Relaxed surfaces of Te24Bi9Lu6Pb (Cm)

Miller indices refer to the conventional cell with roughly a = 15.0 Å, b = 8.7 Å, c = 21.5 Å, beta = 103.5°. A slab's termination, or an adsorbate's site, needn't be the most stable one. Unless it was free, the lattice is the bulk crystal's, which may come from another functional.

A (001) slab (9 Bi, 6 Lu, 1 Pb and 24 Te atoms), relaxed in RPBE with the first 24 atoms held:
40
Lattice="8.6676 0 0 -4.3254 7.5113 0 0 0 33.189" pbc="T T F"
Te 2.205 1.303 11.606
Te 6.459 1.277 11.556
Te 0.024 4.997 11.642
Te 4.313 4.95 11.606
Lu 4.325 0.028 13.42
Lu 6.476 3.75 13.42
Lu 2.194 3.742 13.451
Bi -4.315 7.505 13.66
Te 4.35 2.496 15.086
Te -0.012 2.61 15.164
Te -2.065 6.204 15.162
Te 2.074 6.219 15.164
Te 6.502 1.252 18.049
Te 2.153 1.253 18.058
Te 0.001 5.01 18.055
Te 4.33 5.02 18.058
Bi 4.33 0.017 19.766
Bi 2.176 3.753 19.773
Bi 6.489 3.75 19.766
Bi 8.66 0.005 19.868
Te -0.005 2.467 21.973
Te 4.335 2.505 22.011
Te -2.198 6.281 21.965
Te 2.202 6.285 21.973
Te 8.613 0.032 7.496
Te 4.351 0.051 7.518
Te 6.469 3.715 7.518
Te 2.166 3.759 7.535
Bi -0.043 2.501 9.222
Bi 2.154 6.301 9.222
Pb -2.17 6.266 9.344
Bi 4.356 2.493 9.351
Lu 2.143 1.24 23.916
Lu 6.519 1.242 23.921
Lu 4.337 5.035 23.916
Bi 0.003 5.009 24.246
Te 8.666 0.001 25.564
Te 4.33 0.125 25.684
Te 2.278 3.694 25.68
Te 6.395 3.697 25.684

A (001) slab with CO added as an adsorbate (9 Bi, 1 C, 6 Lu, 1 O, 1 Pb and 24 Te atoms), relaxed in RPBE with the first 32 atoms held:
42
Lattice="8.6676 0 0 -4.3254 7.5113 0 0 0 33.189" pbc="T T F"
Te 8.613 0.032 6.246
Te 4.351 0.051 6.268
Te 6.469 3.715 6.268
Te 2.166 3.759 6.285
Bi -0.043 2.501 7.972
Bi 2.154 6.301 7.972
Bi 4.356 2.493 8.101
Pb -2.17 6.266 8.094
Te 6.459 1.277 10.306
Te 2.205 1.303 10.356
Te 0.024 4.997 10.392
Te 4.313 4.95 10.356
Lu 4.325 0.028 12.17
Lu 2.194 3.742 12.201
Lu 6.476 3.75 12.17
Bi -4.315 7.505 12.41
Te 4.35 2.496 13.836
Te -0.012 2.61 13.914
Te -2.065 6.204 13.912
Te 2.074 6.219 13.914
Te 2.153 1.253 16.808
Te 6.502 1.252 16.799
Te 0.001 5.01 16.805
Te 4.33 5.02 16.808
Bi 4.33 0.017 18.516
Bi 2.176 3.753 18.523
Bi 6.489 3.75 18.516
Bi 8.66 0.005 18.618
Te -0.005 2.467 20.723
Te -2.198 6.281 20.715
Te 2.202 6.285 20.723
Te 4.335 2.505 20.761
Lu 2.142 1.24 22.657
Lu 6.521 1.241 22.662
Lu 4.336 5.036 22.657
Bi 0.003 5.009 22.978
Te -0.001 0.001 24.315
Te 4.33 0.121 24.422
Te 2.274 3.696 24.42
Te 6.397 3.699 24.423
O 4.111 0.291 28.885
C -0.113 6.889 29.56

A (001) slab with CO2H added as an adsorbate (9 Bi, 1 C, 1 H, 6 Lu, 2 O, 1 Pb and 24 Te atoms), relaxed in RPBE with the first 32 atoms held:
44
Lattice="8.6676 0 0 -4.3254 7.5113 0 0 0 33.189" pbc="T T F"
Te 8.613 0.032 6.246
Te 4.351 0.051 6.268
Te 6.469 3.715 6.268
Te 2.166 3.759 6.285
Bi -0.043 2.501 7.972
Bi 2.154 6.301 7.972
Bi 4.356 2.493 8.101
Pb -2.17 6.266 8.094
Te 6.459 1.277 10.306
Te 2.205 1.303 10.356
Te 0.024 4.997 10.392
Te 4.313 4.95 10.356
Lu 4.325 0.028 12.17
Lu 2.194 3.742 12.201
Lu 6.476 3.75 12.17
Bi -4.315 7.505 12.41
Te 4.35 2.496 13.836
Te -0.012 2.61 13.914
Te -2.065 6.204 13.912
Te 2.074 6.219 13.914
Te 2.153 1.253 16.808
Te 6.502 1.252 16.799
Te 0.001 5.01 16.805
Te 4.33 5.02 16.808
Bi 4.33 0.017 18.516
Bi 2.176 3.753 18.523
Bi 6.489 3.75 18.516
Bi 8.66 0.005 18.618
Te -0.005 2.467 20.723
Te -2.198 6.281 20.715
Te 2.202 6.285 20.723
Te 4.335 2.505 20.761
Lu 2.127 1.148 22.611
Lu 6.51 1.241 22.624
Lu 4.4 5.083 22.581
Bi -0.222 5.157 22.873
Te 2.213 3.75 24.247
Te 4.326 7.502 24.324
Te 4.301 0.171 24.437
Te 6.351 3.7 24.417
H 3.354 5.563 26.161
C 2.545 3.848 26.524
O 3.116 4.985 26.924
O 2.193 2.948 27.222

A (001) slab with CO2H added as an adsorbate (9 Bi, 1 C, 1 H, 6 Lu, 2 O, 1 Pb and 24 Te atoms), relaxed in RPBE with the first 32 atoms held:
44
Lattice="8.6676 0 0 -4.3254 7.5113 0 0 0 33.189" pbc="T T F"
Te 4.33 0.125 6.255
Te 2.278 3.694 6.259
Te 6.395 3.697 6.255
Te 8.666 0.001 6.375
Bi 0.003 5.009 7.693
Lu 2.143 1.24 8.023
Lu 6.519 1.242 8.017
Lu 4.337 5.035 8.023
Te 4.335 2.505 9.928
Te -0.005 2.467 9.966
Te -2.198 6.281 9.974
Te 2.202 6.285 9.966
Bi 8.66 0.005 12.071
Bi 4.33 0.017 12.173
Bi 2.176 3.753 12.166
Bi 6.489 3.75 12.173
Te 2.153 1.253 13.881
Te 6.502 1.252 13.89
Te 0.001 5.01 13.884
Te 4.33 5.02 13.881
Te -0.012 2.61 16.775
Te -2.065 6.204 16.777
Te 2.074 6.219 16.775
Te 4.35 2.496 16.853
Bi -4.315 7.505 18.279
Lu 4.325 0.028 18.519
Lu 2.194 3.742 18.488
Lu 6.476 3.75 18.519
Te 2.205 1.303 20.333
Te 0.024 4.997 20.297
Te 4.313 4.95 20.333
Te 6.459 1.277 20.383
Pb -2.251 6.178 22.43
Bi 4.36 2.573 22.455
Bi -0.032 2.528 22.655
Bi 2.199 6.273 22.677
Te 4.32 0.033 24.421
Te 8.636 0.02 24.385
Te 6.462 3.725 24.352
Te 2.188 3.757 24.365
H 6.721 0.358 26.156
C 4.855 0.552 26.614
O 6.145 0.531 26.944
O 3.944 0.792 27.351
